Relaxed structures from a DFT study of these cases:
- a 2-atom In cluster on TiN(111), with a full layer of O in the places of the next N
- a single In adatom on TiN(111), with a full layer of O in the places of the next N
- a 3-atom In cluster on TiN(111), with a full layer of O in the places of the next N
- a 4-atom In cluster on TiN(111), with a full layer of O in the places of the next N

They can include metastable forms and reference structures, such as a clean host or a free molecule. Learned potentials proposed many of the starting structures, and made any amorphous part.

A slab (In2N36O24Ti48), relaxed in PBEsol with the first 48 atoms held:
110
Lattice="10.3475 0 0 -5.1737 8.9612 0 0 0 27.7" pbc="T T F"
O 1.725 0 2
O 6.898 0 2
O -0.862 1.494 2
O 4.311 1.494 2
O 1.725 2.987 2
O 6.898 2.987 2
O -0.862 4.481 2
O 4.311 4.481 2
O -3.449 5.974 2
O 1.725 5.974 2
O -0.862 7.468 2
O 4.311 7.468 2
Ti 3.449 0 2.95
Ti 8.623 0 2.95
Ti 0.862 1.494 2.95
Ti 6.036 1.494 2.95
Ti -1.725 2.987 2.95
Ti 3.449 2.987 2.95
Ti 0.862 4.481 2.95
Ti 6.036 4.481 2.95
Ti -1.725 5.974 2.95
Ti 3.449 5.974 2.95
Ti -4.312 7.468 2.95
Ti 0.862 7.468 2.95
N 0 0 4.17
N 5.174 0 4.17
N 2.587 1.494 4.17
N 7.761 1.494 4.17
N 0 2.987 4.17
N 5.174 2.987 4.17
N -2.587 4.481 4.17
N 2.587 4.481 4.17
N 0 5.974 4.17
N 5.174 5.974 4.17
N -2.587 7.468 4.17
N 2.587 7.468 4.17
Ti 1.725 0 5.389
Ti 6.898 0 5.389
Ti -0.862 1.494 5.389
Ti 4.311 1.494 5.389
Ti 1.725 2.987 5.389
Ti 6.898 2.987 5.389
Ti -0.862 4.481 5.389
Ti 4.311 4.481 5.389
Ti -3.449 5.974 5.389
Ti 1.725 5.974 5.389
Ti -0.862 7.468 5.389
Ti 4.311 7.468 5.389
N 3.451 0.002 6.594
N 0.86 1.493 6.589
N 6.04 1.494 6.602
N -1.727 2.99 6.598
N 3.452 2.986 6.593
N 0.86 4.482 6.593
N 6.037 4.479 6.601
N -1.726 5.976 6.594
N 3.448 5.973 6.596
N 0.865 7.47 6.598
N 6.033 7.466 6.595
N 3.447 8.959 6.599
Ti 0.002 0.006 7.803
Ti 5.169 0.002 7.807
Ti 2.582 1.496 7.796
Ti 7.771 1.495 7.811
Ti 0.001 2.979 7.799
Ti 5.165 2.983 7.812
Ti -2.582 4.488 7.817
Ti 2.587 4.475 7.794
Ti -0.006 5.977 7.803
Ti 5.169 5.976 7.808
Ti -2.588 7.468 7.793
Ti 2.591 7.461 7.817
N 6.9 0.002 9.042
N 4.322 1.496 9.023
N 9.476 1.494 9.03
N 1.735 2.986 9.005
N 6.898 2.986 9.042
N -0.88 4.484 9.019
N 4.311 4.481 9.037
N -3.444 5.965 9.028
N 1.732 5.989 9.02
N -0.859 7.462 9.031
N 4.3 7.467 9.027
N -3.445 8.959 9.004
Ti 0.845 4.504 10.128
Ti 3.461 0.017 10.185
Ti 0.857 1.501 10.17
Ti 3.454 2.968 10.217
Ti 6.02 7.444 10.169
Ti 6.056 1.492 10.284
Ti -1.716 2.994 10.255
Ti 6.041 4.476 10.279
Ti -1.722 5.99 10.263
Ti 3.454 5.962 10.259
Ti 0.866 7.47 10.284
Ti 3.466 8.954 10.257
O 5.171 0.001 11.202
O 7.771 1.495 11.208
O 5.169 2.981 11.204
O -2.582 4.49 11.21
O 0.007 5.966 11.217
O 5.174 5.973 11.206
O 2.586 7.457 11.21
O 2.55 1.475 11.277
O 0.044 3.002 11.263
O 2.551 4.448 11.269
O -2.613 7.511 11.269
O -5.119 8.959 11.263
In 1.375 3.635 13.136
In -3.491 8.809 13.071

A slab (In3N36O24Ti48), relaxed in r2SCAN+rVV10 with the first 48 atoms held:
111
Lattice="10.3475 0 0 -5.1737 8.9612 0 0 0 27.7" pbc="T T F"
O 1.725 0 2
O 6.898 0 2
O -0.862 1.494 2
O 4.311 1.494 2
O 1.725 2.987 2
O 6.898 2.987 2
O -0.862 4.481 2
O 4.311 4.481 2
O -3.449 5.974 2
O 1.725 5.974 2
O -0.862 7.468 2
O 4.311 7.468 2
Ti 3.449 0 2.95
Ti 8.623 0 2.95
Ti 0.862 1.494 2.95
Ti 6.036 1.494 2.95
Ti -1.725 2.987 2.95
Ti 3.449 2.987 2.95
Ti 0.862 4.481 2.95
Ti 6.036 4.481 2.95
Ti -1.725 5.974 2.95
Ti 3.449 5.974 2.95
Ti -4.312 7.468 2.95
Ti 0.862 7.468 2.95
N 0 0 4.17
N 5.174 0 4.17
N 2.587 1.494 4.17
N 7.761 1.494 4.17
N 0 2.987 4.17
N 5.174 2.987 4.17
N -2.587 4.481 4.17
N 2.587 4.481 4.17
N 0 5.974 4.17
N 5.174 5.974 4.17
N -2.587 7.468 4.17
N 2.587 7.468 4.17
Ti 1.725 0 5.389
Ti 6.898 0 5.389
Ti -0.862 1.494 5.389
Ti 4.311 1.494 5.389
Ti 1.725 2.987 5.389
Ti 6.898 2.987 5.389
Ti -0.862 4.481 5.389
Ti 4.311 4.481 5.389
Ti -3.449 5.974 5.389
Ti 1.725 5.974 5.389
Ti -0.862 7.468 5.389
Ti 4.311 7.468 5.389
N 3.447 0.001 6.613
N 8.62 -0.001 6.613
N 0.865 1.496 6.613
N 6.034 1.49 6.613
N -1.724 2.986 6.608
N 3.45 2.985 6.613
N 0.867 4.481 6.613
N 6.034 4.481 6.608
N -1.723 5.976 6.608
N 3.45 5.978 6.613
N -4.314 7.472 6.613
N 0.865 7.466 6.613
Ti -0.004 0.009 7.839
Ti 7.763 1.5 7.831
Ti -0.006 2.989 7.831
Ti 5.178 2.993 7.831
Ti -2.587 4.481 7.822
Ti 2.597 4.482 7.84
Ti -0.007 5.974 7.832
Ti 5.178 5.969 7.83
Ti -2.584 7.462 7.831
Ti -0.004 8.955 7.839
Ti 2.587 1.494 7.857
Ti 2.588 7.468 7.856
N 6.898 2.987 9.042
N -0.862 4.481 9.042
N -3.449 5.975 9.042
N 1.731 0.015 9.067
N -0.859 1.49 9.075
N 4.296 1.492 9.067
N 1.734 2.975 9.067
N 4.306 4.481 9.075
N 1.734 5.987 9.067
N -0.86 7.472 9.075
N 4.296 7.47 9.066
N 1.731 8.947 9.067
Ti 6.013 1.455 10.198
Ti -1.729 2.997 10.218
Ti 0.908 4.481 10.197
Ti 6.046 4.482 10.219
Ti -1.729 5.965 10.221
Ti -4.334 7.508 10.196
Ti 8.616 0.007 10.32
Ti 0.86 1.502 10.321
Ti 3.458 2.986 10.319
Ti 3.456 5.976 10.32
Ti 0.859 7.461 10.318
Ti -1.73 8.954 10.319
O 0 0 11.268
O 5.173 -0.001 11.267
O 2.586 1.494 11.27
O 7.722 1.539 11.321
O -0.02 3.042 11.321
O 5.232 2.977 11.321
O 2.587 4.481 11.268
O -0.02 5.918 11.321
O 5.231 5.985 11.321
O -2.626 7.423 11.321
O 2.588 7.468 11.27
O 7.76 4.48 11.364
In 6.658 2.572 13.139
In -0.368 4.482 13.141
In -3.699 6.405 13.141

A slab (In3N36O24Ti48), relaxed in r2SCAN+rVV10 with the first 48 atoms held:
111
Lattice="10.3475 0 0 -5.1737 8.9612 0 0 0 27.7" pbc="T T F"
O 1.725 0 2
O 6.898 0 2
O -0.862 1.494 2
O 4.311 1.494 2
O 1.725 2.987 2
O 6.898 2.987 2
O -0.862 4.481 2
O 4.311 4.481 2
O -3.449 5.974 2
O 1.725 5.974 2
O -0.862 7.468 2
O 4.311 7.468 2
Ti 3.449 0 2.95
Ti 8.623 0 2.95
Ti 0.862 1.494 2.95
Ti 6.036 1.494 2.95
Ti -1.725 2.987 2.95
Ti 3.449 2.987 2.95
Ti 0.862 4.481 2.95
Ti 6.036 4.481 2.95
Ti -1.725 5.974 2.95
Ti 3.449 5.974 2.95
Ti -4.312 7.468 2.95
Ti 0.862 7.468 2.95
N 0 0 4.17
N 5.174 0 4.17
N 2.587 1.494 4.17
N 7.761 1.494 4.17
N 0 2.987 4.17
N 5.174 2.987 4.17
N -2.587 4.481 4.17
N 2.587 4.481 4.17
N 0 5.974 4.17
N 5.174 5.974 4.17
N -2.587 7.468 4.17
N 2.587 7.468 4.17
Ti 1.725 0 5.389
Ti 6.898 0 5.389
Ti -0.862 1.494 5.389
Ti 4.311 1.494 5.389
Ti 1.725 2.987 5.389
Ti 6.898 2.987 5.389
Ti -0.862 4.481 5.389
Ti 4.311 4.481 5.389
Ti -3.449 5.974 5.389
Ti 1.725 5.974 5.389
Ti -0.862 7.468 5.389
Ti 4.311 7.468 5.389
N 3.452 0.001 6.61
N 0.862 1.492 6.607
N 6.036 1.49 6.611
N 3.453 2.987 6.611
N 8.622 2.986 6.607
N 0.863 4.481 6.605
N 6.036 4.483 6.61
N -1.727 5.977 6.611
N 3.451 5.972 6.612
N 0.86 7.468 6.612
N 6.033 7.466 6.611
N 3.447 8.957 6.613
Ti 0.003 0.003 7.827
Ti 2.58 1.491 7.825
Ti 7.762 1.498 7.827
Ti 0.001 2.989 7.822
Ti 5.185 2.988 7.833
Ti 2.577 4.479 7.827
Ti 7.762 4.474 7.825
Ti 0.003 5.965 7.827
Ti -2.592 7.478 7.833
Ti 2.581 7.458 7.837
Ti 5.174 0 7.853
Ti 5.173 5.974 7.853
N 9.484 1.492 9.042
N 1.721 2.989 9.04
N -0.859 4.479 9.04
N 4.324 1.479 9.062
N 6.891 2.987 9.073
N 4.32 4.495 9.061
N 1.725 5.974 9.077
N 6.879 5.977 9.061
N -0.854 7.483 9.06
N 4.316 7.457 9.069
N -3.446 8.954 9.073
N 1.712 8.96 9.069
Ti 0.866 1.501 10.216
Ti -1.72 2.995 10.217
Ti 3.489 2.985 10.177
Ti 0.856 4.471 10.237
Ti -1.746 6.007 10.175
Ti 3.429 8.926 10.214
Ti 3.446 0.002 10.316
Ti 6.042 1.495 10.319
Ti 6.039 4.479 10.315
Ti 3.448 5.969 10.316
Ti -4.314 7.474 10.319
Ti 0.858 7.465 10.316
O 5.172 -0.001 11.269
O 10.314 0.052 11.318
O 2.576 1.546 11.317
O 7.822 1.491 11.318
O 5.165 2.989 11.271
O 2.573 4.424 11.319
O -2.537 4.498 11.317
O -0.042 5.935 11.319
O 5.174 5.973 11.269
O -2.581 7.46 11.272
O 2.584 7.463 11.261
O -0.011 2.966 11.354
In 9.37 1.297 13.101
In 2.464 2.994 13.164
In -1.242 5.149 13.165

A slab (In3N36O24Ti48), relaxed in r2SCAN+rVV10 with the first 48 atoms held:
111
Lattice="10.3475 0 0 -5.1737 8.9612 0 0 0 27.7" pbc="T T F"
O 1.725 0 2
O 6.898 0 2
O -0.862 1.494 2
O 4.311 1.494 2
O 1.725 2.987 2
O 6.898 2.987 2
O -0.862 4.481 2
O 4.311 4.481 2
O -3.449 5.974 2
O 1.725 5.974 2
O -0.862 7.468 2
O 4.311 7.468 2
Ti 3.449 0 2.95
Ti 8.623 0 2.95
Ti 0.862 1.494 2.95
Ti 6.036 1.494 2.95
Ti -1.725 2.987 2.95
Ti 3.449 2.987 2.95
Ti 0.862 4.481 2.95
Ti 6.036 4.481 2.95
Ti -1.725 5.974 2.95
Ti 3.449 5.974 2.95
Ti -4.312 7.468 2.95
Ti 0.862 7.468 2.95
N 0 0 4.17
N 5.174 0 4.17
N 2.587 1.494 4.17
N 7.761 1.494 4.17
N 0 2.987 4.17
N 5.174 2.987 4.17
N -2.587 4.481 4.17
N 2.587 4.481 4.17
N 0 5.974 4.17
N 5.174 5.974 4.17
N -2.587 7.468 4.17
N 2.587 7.468 4.17
Ti 1.725 0 5.389
Ti 6.898 0 5.389
Ti -0.862 1.494 5.389
Ti 4.311 1.494 5.389
Ti 1.725 2.987 5.389
Ti 6.898 2.987 5.389
Ti -0.862 4.481 5.389
Ti 4.311 4.481 5.389
Ti -3.449 5.974 5.389
Ti 1.725 5.974 5.389
Ti -0.862 7.468 5.389
Ti 4.311 7.468 5.389
N 3.447 0.004 6.608
N 8.624 0.004 6.615
N 0.859 1.499 6.616
N 6.035 1.491 6.611
N 3.445 2.988 6.615
N 8.622 2.983 6.614
N 0.866 4.48 6.614
N 6.035 4.475 6.61
N -1.723 5.971 6.606
N 3.452 5.973 6.611
N -4.314 7.471 6.608
N 0.868 7.466 6.61
Ti 2.586 1.486 7.838
Ti 7.75 1.493 7.848
Ti -0.008 3 7.845
Ti 5.173 2.979 7.838
Ti -2.583 4.484 7.829
Ti 2.592 4.49 7.849
Ti -0.005 5.973 7.829
Ti 5.181 5.975 7.821
Ti -2.586 7.466 7.815
Ti 2.594 7.464 7.837
Ti -5.168 8.958 7.839
Ti -0.005 8.956 7.82
N 6.892 5.979 9.036
N -0.863 7.476 9.036
N 1.716 0.015 9.051
N 6.907 0.013 9.062
N -0.863 1.497 9.084
N 4.312 1.497 9.07
N 1.722 2.99 9.084
N 6.905 2.969 9.062
N -0.855 4.468 9.065
N 4.296 4.48 9.063
N 1.737 5.96 9.062
N 4.308 7.469 9.07
Ti 3.424 0.014 10.216
Ti 6.014 4.436 10.182
Ti -1.717 5.961 10.167
Ti -4.31 7.497 10.216
Ti 0.912 7.465 10.182
Ti 8.631 0.009 10.332
Ti 0.852 1.514 10.331
Ti 6.029 1.498 10.306
Ti 3.438 2.986 10.332
Ti 8.614 2.986 10.306
Ti 0.867 4.489 10.307
Ti 3.449 5.983 10.306
O 2.586 1.481 11.26
O 7.749 1.488 11.267
O -0.009 3.002 11.267
O 5.171 2.988 11.261
O 2.596 4.488 11.267
O 7.712 4.544 11.335
O -0.031 6.048 11.335
O 5.253 5.966 11.346
O 2.587 7.471 11.261
O -0.033 8.889 11.346
O -5.162 8.956 11.26
O -2.555 7.412 11.38
In 6.756 5.804 12.936
In -0.641 7.506 12.936
In -2.138 6.693 15.529

A slab (In3N36O24Ti48), relaxed in r2SCAN+rVV10 with the first 48 atoms held:
111
Lattice="10.3475 0 0 -5.1737 8.9612 0 0 0 27.7" pbc="T T F"
O 1.725 0 2
O 6.898 0 2
O -0.862 1.494 2
O 4.311 1.494 2
O 1.725 2.987 2
O 6.898 2.987 2
O -0.862 4.481 2
O 4.311 4.481 2
O -3.449 5.974 2
O 1.725 5.974 2
O -0.862 7.468 2
O 4.311 7.468 2
Ti 3.449 0 2.95
Ti 8.623 0 2.95
Ti 0.862 1.494 2.95
Ti 6.036 1.494 2.95
Ti -1.725 2.987 2.95
Ti 3.449 2.987 2.95
Ti 0.862 4.481 2.95
Ti 6.036 4.481 2.95
Ti -1.725 5.974 2.95
Ti 3.449 5.974 2.95
Ti -4.312 7.468 2.95
Ti 0.862 7.468 2.95
N 0 0 4.17
N 5.174 0 4.17
N 2.587 1.494 4.17
N 7.761 1.494 4.17
N 0 2.987 4.17
N 5.174 2.987 4.17
N -2.587 4.481 4.17
N 2.587 4.481 4.17
N 0 5.974 4.17
N 5.174 5.974 4.17
N -2.587 7.468 4.17
N 2.587 7.468 4.17
Ti 1.725 0 5.389
Ti 6.898 0 5.389
Ti -0.862 1.494 5.389
Ti 4.311 1.494 5.389
Ti 1.725 2.987 5.389
Ti 6.898 2.987 5.389
Ti -0.862 4.481 5.389
Ti 4.311 4.481 5.389
Ti -3.449 5.974 5.389
Ti 1.725 5.974 5.389
Ti -0.862 7.468 5.389
Ti 4.311 7.468 5.389
N 3.45 0.001 6.6
N 8.621 0.003 6.618
N 0.856 1.497 6.612
N 6.038 1.493 6.611
N -1.724 2.985 6.617
N 3.448 2.989 6.611
N 0.866 4.481 6.618
N 6.034 4.478 6.61
N -1.72 5.969 6.606
N 3.447 5.974 6.618
N 0.869 7.464 6.612
N 6.03 7.469 6.605
Ti 2.581 1.491 7.814
Ti -0.001 2.989 7.849
Ti 5.174 2.988 7.84
Ti -2.588 4.484 7.825
Ti -0.005 5.973 7.84
Ti 5.177 5.975 7.825
Ti -2.588 7.466 7.804
Ti 2.589 7.468 7.849
Ti 0 8.955 7.814
Ti 5.175 8.957 7.84
Ti 7.749 1.497 7.85
Ti 2.595 4.472 7.85
N 1.701 0.016 9.026
N 4.319 1.506 9.041
N -3.449 5.975 9.041
N -0.837 7.456 9.026
N 9.481 1.497 9.086
N 1.725 2.985 9.082
N 6.909 2.979 9.066
N -0.855 4.471 9.071
N 4.3 4.486 9.066
N 1.729 5.972 9.086
N 4.299 7.47 9.071
N 1.722 8.96 9.082
Ti -1.735 8.944 10.087
Ti 6.007 4.431 10.211
Ti -1.698 5.979 10.203
Ti -4.321 7.493 10.202
Ti 8.642 0.017 10.335
Ti 0.854 1.512 10.307
Ti 6.042 1.495 10.297
Ti -1.724 2.995 10.31
Ti 3.447 2.993 10.297
Ti 0.867 4.506 10.335
Ti 3.456 5.978 10.31
Ti 0.882 7.47 10.307
O 5.087 0.005 11.34
O 2.634 1.421 11.34
O 7.748 1.497 11.266
O 0.004 2.994 11.266
O 5.166 2.973 11.27
O 2.596 4.472 11.266
O 7.713 4.558 11.346
O -0.019 5.99 11.265
O 5.264 5.972 11.346
O 2.591 7.474 11.265
O -5.151 8.952 11.265
O -2.587 7.468 11.353
In 6.864 5.916 12.921
In 3.532 0.144 12.964
In -2.589 7.492 15.464

A slab (In3N36O24Ti48), relaxed in RPBE with the first 48 atoms held:
111
Lattice="10.3475 0 0 -5.1737 8.9612 0 0 0 27.7" pbc="T T F"
O 1.725 0 2
O 6.898 0 2
O -0.862 1.494 2
O 4.311 1.494 2
O 1.725 2.987 2
O 6.898 2.987 2
O -0.862 4.481 2
O 4.311 4.481 2
O -3.449 5.974 2
O 1.725 5.974 2
O -0.862 7.468 2
O 4.311 7.468 2
Ti 3.449 0 2.95
Ti 8.623 0 2.95
Ti 0.862 1.494 2.95
Ti 6.036 1.494 2.95
Ti -1.725 2.987 2.95
Ti 3.449 2.987 2.95
Ti 0.862 4.481 2.95
Ti 6.036 4.481 2.95
Ti -1.725 5.974 2.95
Ti 3.449 5.974 2.95
Ti -4.312 7.468 2.95
Ti 0.862 7.468 2.95
N 0 0 4.17
N 5.174 0 4.17
N 2.587 1.494 4.17
N 7.761 1.494 4.17
N 0 2.987 4.17
N 5.174 2.987 4.17
N -2.587 4.481 4.17
N 2.587 4.481 4.17
N 0 5.974 4.17
N 5.174 5.974 4.17
N -2.587 7.468 4.17
N 2.587 7.468 4.17
Ti 1.725 0 5.389
Ti 6.898 0 5.389
Ti -0.862 1.494 5.389
Ti 4.311 1.494 5.389
Ti 1.725 2.987 5.389
Ti 6.898 2.987 5.389
Ti -0.862 4.481 5.389
Ti 4.311 4.481 5.389
Ti -3.449 5.974 5.389
Ti 1.725 5.974 5.389
Ti -0.862 7.468 5.389
Ti 4.311 7.468 5.389
N 3.449 0.002 6.642
N 0.864 1.493 6.643
N 6.036 1.494 6.646
N -1.725 2.989 6.643
N 3.448 2.986 6.642
N 0.863 4.481 6.645
N 6.038 4.481 6.643
N -1.725 5.973 6.643
N 3.448 5.976 6.643
N -4.312 7.468 6.645
N 0.864 7.468 6.642
N 3.448 8.96 6.642
Ti -0.005 0.009 7.883
Ti 2.587 1.494 7.905
Ti 7.77 1.493 7.884
Ti -0.004 2.978 7.884
Ti 5.168 2.995 7.884
Ti -2.587 4.481 7.905
Ti 2.597 4.481 7.883
Ti -0.004 5.983 7.883
Ti 5.169 5.967 7.885
Ti -2.578 7.468 7.884
Ti 2.586 7.468 7.905
Ti -0.005 8.952 7.883
N 1.732 0.015 9.127
N 4.295 1.493 9.127
N 1.733 2.973 9.127
N 6.907 3.002 9.127
N -0.88 4.481 9.127
N -3.44 5.959 9.127
N 1.733 5.988 9.127
N 4.295 7.468 9.127
N 1.732 8.947 9.127
N -0.862 1.493 9.157
N 4.311 4.481 9.157
N -0.862 7.468 9.157
Ti 6.037 1.495 10.239
Ti 0.859 4.481 10.239
Ti -4.31 7.465 10.24
Ti 3.451 0.004 10.394
Ti 0.864 1.491 10.391
Ti -1.725 2.988 10.396
Ti 3.445 2.987 10.393
Ti 6.037 4.481 10.395
Ti -1.726 5.974 10.395
Ti 3.447 5.974 10.392
Ti 0.865 7.471 10.394
Ti 3.452 8.957 10.392
O 5.193 0.034 11.438
O 2.587 1.494 11.407
O 7.721 1.495 11.438
O 0.019 3.022 11.437
O 5.194 2.954 11.438
O -2.587 4.481 11.408
O 2.548 4.481 11.439
O 0.019 5.94 11.437
O 5.194 6.008 11.437
O -2.626 7.468 11.437
O 2.586 7.468 11.407
O -5.154 8.927 11.439
In 6.043 1.505 13.339
In 0.87 4.481 13.341
In -4.314 7.48 13.341

A slab (In3N36O24Ti48), relaxed in PBEsol with the first 48 atoms held:
111
Lattice="10.3475 0 0 -5.1737 8.9612 0 0 0 27.7" pbc="T T F"
O 1.725 0 2
O 6.898 0 2
O -0.862 1.494 2
O 4.311 1.494 2
O 1.725 2.987 2
O 6.898 2.987 2
O -0.862 4.481 2
O 4.311 4.481 2
O -3.449 5.974 2
O 1.725 5.974 2
O -0.862 7.468 2
O 4.311 7.468 2
Ti 3.449 0 2.95
Ti 8.623 0 2.95
Ti 0.862 1.494 2.95
Ti 6.036 1.494 2.95
Ti -1.725 2.987 2.95
Ti 3.449 2.987 2.95
Ti 0.862 4.481 2.95
Ti 6.036 4.481 2.95
Ti -1.725 5.974 2.95
Ti 3.449 5.974 2.95
Ti -4.312 7.468 2.95
Ti 0.862 7.468 2.95
N 0 0 4.17
N 5.174 0 4.17
N 2.587 1.494 4.17
N 7.761 1.494 4.17
N 0 2.987 4.17
N 5.174 2.987 4.17
N -2.587 4.481 4.17
N 2.587 4.481 4.17
N 0 5.974 4.17
N 5.174 5.974 4.17
N -2.587 7.468 4.17
N 2.587 7.468 4.17
Ti 1.725 0 5.389
Ti 6.898 0 5.389
Ti -0.862 1.494 5.389
Ti 4.311 1.494 5.389
Ti 1.725 2.987 5.389
Ti 6.898 2.987 5.389
Ti -0.862 4.481 5.389
Ti 4.311 4.481 5.389
Ti -3.449 5.974 5.389
Ti 1.725 5.974 5.389
Ti -0.862 7.468 5.389
Ti 4.311 7.468 5.389
N 3.447 0.001 6.599
N 8.62 -0.001 6.599
N 0.864 1.496 6.599
N 6.034 1.49 6.599
N -1.724 2.986 6.595
N 3.45 2.985 6.6
N 0.867 4.481 6.599
N 6.034 4.481 6.595
N -1.724 5.976 6.595
N 3.45 5.977 6.6
N -4.314 7.471 6.599
N 0.864 7.466 6.599
Ti -0.005 0.009 7.814
Ti 2.587 1.494 7.83
Ti 7.763 1.498 7.808
Ti -0.005 2.987 7.808
Ti 5.176 2.991 7.808
Ti -2.587 4.481 7.801
Ti 2.597 4.481 7.814
Ti -0.005 5.974 7.808
Ti 5.176 5.97 7.808
Ti -2.585 7.463 7.809
Ti 2.587 7.468 7.83
Ti -0.005 8.952 7.814
N 1.729 0.014 9.033
N -0.859 1.489 9.038
N 4.297 1.49 9.033
N 1.735 2.977 9.033
N 6.897 2.985 9.008
N -0.86 4.481 9.008
N 4.306 4.481 9.038
N -3.45 5.976 9.008
N 1.735 5.985 9.033
N -0.86 7.473 9.038
N 4.297 7.471 9.033
N 1.729 8.947 9.033
Ti 6.015 1.458 10.166
Ti -1.726 2.991 10.169
Ti 0.904 4.481 10.165
Ti 6.04 4.481 10.169
Ti -1.726 5.971 10.17
Ti -4.332 7.503 10.165
Ti 8.621 0.002 10.27
Ti 0.861 1.496 10.27
Ti 3.452 2.987 10.27
Ti 3.451 5.975 10.27
Ti 0.861 7.465 10.27
Ti -1.726 8.959 10.27
O -0.001 0.002 11.222
O 2.587 1.494 11.224
O 2.588 4.481 11.222
O 2.587 7.468 11.224
O -0.001 8.96 11.222
O 7.729 1.54 11.278
O -0.024 3.038 11.278
O 5.231 2.983 11.278
O -2.587 4.48 11.328
O -0.024 5.923 11.278
O 5.23 5.979 11.278
O -2.619 7.421 11.278
In 6.717 2.674 13.08
In -0.492 4.481 13.081
In -3.635 6.297 13.081

A slab (In3N36O24Ti48, net moment 0.3 μB), relaxed in RPBE with the first 48 atoms held:
111
Lattice="10.3475 0 0 -5.1737 8.9612 0 0 0 27.7" pbc="T T F"
O 1.725 0 2
O 6.898 0 2
O -0.862 1.494 2
O 4.311 1.494 2
O 1.725 2.987 2
O 6.898 2.987 2
O -0.862 4.481 2
O 4.311 4.481 2
O -3.449 5.974 2
O 1.725 5.974 2
O -0.862 7.468 2
O 4.311 7.468 2
Ti 3.449 0 2.95
Ti 8.623 0 2.95
Ti 0.862 1.494 2.95
Ti 6.036 1.494 2.95
Ti -1.725 2.987 2.95
Ti 3.449 2.987 2.95
Ti 0.862 4.481 2.95
Ti 6.036 4.481 2.95
Ti -1.725 5.974 2.95
Ti 3.449 5.974 2.95
Ti -4.312 7.468 2.95
Ti 0.862 7.468 2.95
N 0 0 4.17
N 5.174 0 4.17
N 2.587 1.494 4.17
N 7.761 1.494 4.17
N 0 2.987 4.17
N 5.174 2.987 4.17
N -2.587 4.481 4.17
N 2.587 4.481 4.17
N 0 5.974 4.17
N 5.174 5.974 4.17
N -2.587 7.468 4.17
N 2.587 7.468 4.17
Ti 1.725 0 5.389
Ti 6.898 0 5.389
Ti -0.862 1.494 5.389
Ti 4.311 1.494 5.389
Ti 1.725 2.987 5.389
Ti 6.898 2.987 5.389
Ti -0.862 4.481 5.389
Ti 4.311 4.481 5.389
Ti -3.449 5.974 5.389
Ti 1.725 5.974 5.389
Ti -0.862 7.468 5.389
Ti 4.311 7.468 5.389
N 3.447 0.003 6.641
N 8.624 0.003 6.646
N 0.86 1.498 6.648
N 6.035 1.491 6.642
N 3.446 2.987 6.646
N 8.621 2.985 6.646
N 0.865 4.481 6.646
N 6.035 4.476 6.642
N -1.723 5.971 6.639
N 3.452 5.974 6.642
N -4.312 7.471 6.641
N 0.867 7.466 6.642
Ti 2.586 1.488 7.892
Ti 7.751 1.493 7.899
Ti -0.007 3 7.895
Ti 5.173 2.98 7.889
Ti -2.584 4.485 7.883
Ti 2.592 4.489 7.899
Ti -0.005 5.974 7.883
Ti 5.181 5.975 7.874
Ti -2.585 7.465 7.874
Ti 2.594 7.465 7.889
Ti -5.169 8.959 7.892
Ti -0.004 8.956 7.874
N 1.717 0.013 9.127
N 6.907 0.012 9.134
N 4.311 1.496 9.143
N 6.904 2.971 9.134
N -0.857 4.472 9.14
N 4.297 4.479 9.135
N 1.736 5.962 9.134
N 6.893 5.978 9.111
N -0.863 7.474 9.111
N 4.31 7.469 9.143
N -0.863 1.498 9.155
N 1.722 2.99 9.155
Ti 3.429 0.007 10.319
Ti 6.02 4.447 10.278
Ti -1.721 5.968 10.281
Ti -4.307 7.488 10.319
Ti 0.9 7.465 10.278
Ti 8.629 0.006 10.421
Ti 0.854 1.509 10.423
Ti 6.031 1.502 10.395
Ti 3.441 2.986 10.421
Ti 8.616 2.985 10.396
Ti 0.868 4.486 10.396
Ti 3.445 5.983 10.394
O 2.586 1.485 11.383
O 7.751 1.49 11.392
O -0.008 3 11.391
O 5.173 2.988 11.384
O 2.595 4.487 11.392
O 2.587 7.469 11.384
O -5.165 8.958 11.383
O 7.716 4.532 11.457
O -0.022 6.038 11.457
O 5.239 5.966 11.472
O -2.56 7.422 11.494
O -0.025 8.9 11.472
In 6.711 5.747 13.172
In -0.57 7.516 13.172
In -2.096 6.622 15.866
